Relaxed surfaces of Ce2Ni2Sn (Immm)

Miller indices refer to the conventional cell with roughly a = 4.4 Å, b = 5.7 Å, c = 8.4 Å. A slab's termination, or an adsorbate's site, needn't be the most stable one. Unless it was free, the lattice is the bulk crystal's, which may come from another functional.

A (001) slab (4 Ce, 4 Ni and 2 Sn atoms, net moment 3.3 μB), relaxed in RPBE:
10
Lattice="4.3691 0 0 0 5.8571 0 0 0 23.2056" pbc="T T F"
Ce 0 0 7.989
Ni 2.185 1.239 9.442
Sn 0 2.929 9.432
Ni 2.185 4.618 9.442
Ce 0 0 11.218
Ce 2.185 2.929 11.988
Sn 2.185 0 13.773
Ni 0 1.69 13.764
Ni 0 4.167 13.764
Ce 2.185 2.929 15.216

A (001) slab with H added as an adsorbate (8 Ce, 1 H, 8 Ni and 4 Sn atoms, net moment 3.3 μB), relaxed in RPBE with the first 12 atoms held:
21
Lattice="4.3691 5.8571 0 -4.3691 5.8571 0 0 0 23.2056" pbc="T T F"
Ce 0 0 6.739
Ce 0 5.857 6.739
Sn 0 2.929 8.182
Ni -2.185 4.618 8.192
Ni 2.185 4.618 8.192
Ni -2.185 7.096 8.192
Ni 2.185 7.096 8.192
Sn 0 8.786 8.182
Ce 0 0 9.968
Ce 0 5.857 9.968
Ce -2.185 2.929 10.738
Ce 2.185 2.929 10.738
Ni -0.003 1.808 12.384
Ni 0.001 7.239 12.416
Ni 0.002 9.746 12.437
Sn -2.332 5.808 12.516
Sn 2.333 5.811 12.519
Ni 0 4.351 12.744
Ce -2.086 2.89 14.003
Ce 2.086 2.889 13.997
H 0 4.017 14.414

A (001) slab with H added as an adsorbate (8 Ce, 1 H, 8 Ni and 4 Sn atoms, net moment 6.3 μB), relaxed in RPBE with the first 12 atoms held:
21
Lattice="4.3691 5.8571 0 -4.3691 5.8571 0 0 0 23.2056" pbc="T T F"
Ce 0 0 6.739
Ce 0 5.857 6.739
Sn 0 2.929 8.182
Ni -2.185 4.618 8.192
Ni 2.185 4.618 8.192
Ni -2.185 7.096 8.192
Ni 2.185 7.096 8.192
Sn 0 8.786 8.182
Ce 0 0 9.968
Ce 0 5.857 9.968
Ce -2.185 2.929 10.738
Ce 2.185 2.929 10.738
Ni 0 1.669 12.375
Ni 0 4.188 12.375
Ni 0 7.549 12.427
Ni 0 10.022 12.427
Sn -2.185 5.857 12.566
Sn 2.185 5.857 12.566
Ce -1.921 2.929 14.073
Ce 1.921 2.929 14.073
H 0 2.929 15.453

A (001) slab with CH3 added as an adsorbate (1 C, 8 Ce, 3 H, 8 Ni and 4 Sn atoms, net moment 4.3 μB), relaxed in RPBE with the first 12 atoms held:
24
Lattice="4.3691 5.8571 0 -4.3691 5.8571 0 0 0 23.2056" pbc="T T F"
Ce 0 0 6.739
Ce 0 5.857 6.739
Sn 0 2.929 8.182
Ni -2.185 4.618 8.192
Ni 2.185 4.618 8.192
Ni -2.185 7.096 8.192
Ni 2.185 7.096 8.192
Sn 0 8.786 8.182
Ce 0 0 9.968
Ce 0 5.857 9.968
Ce -2.185 2.929 10.738
Ce 2.185 2.929 10.738
Ni -0.02 1.397 12.431
Ni -0.083 3.908 12.436
Ni 0.1 7.8 12.434
Ni 0.029 10.311 12.436
Sn 2.023 5.833 12.531
Sn -2.015 5.875 12.53
Ce -2.172 2.932 13.988
Ce -2.167 8.789 14.041
C -2.095 8.794 16.503
H 1.741 3.808 16.929
H -2.547 7.879 16.928
H -1.05 8.841 16.868

A (001) slab with CH3 added as an adsorbate (1 C, 8 Ce, 3 H, 8 Ni and 4 Sn atoms, net moment 4.2 μB), relaxed in RPBE with the first 12 atoms held:
24
Lattice="4.3691 5.8571 0 -4.3691 5.8571 0 0 0 23.2056" pbc="T T F"
Ce 0 0 6.739
Ce 0 5.857 6.739
Sn 0 2.929 8.182
Ni -2.185 4.618 8.192
Ni 2.185 4.618 8.192
Ni -2.185 7.096 8.192
Ni 2.185 7.096 8.192
Sn 0 8.786 8.182
Ce 0 0 9.968
Ce 0 5.857 9.968
Ce -2.185 2.929 10.738
Ce 2.185 2.929 10.738
Ni -0.01 1.684 12.373
Ni -0.013 4.2 12.389
Ni 0.006 7.532 12.408
Ni 0.012 9.999 12.409
Sn -2.198 5.862 12.562
Sn 2.194 5.854 12.564
Ce -1.949 2.94 14.101
Ce 1.868 2.939 14.072
C -0.057 2.894 16.047
H -0.602 1.99 16.4
H -0.612 3.777 16.434
H 0.864 2.888 16.675
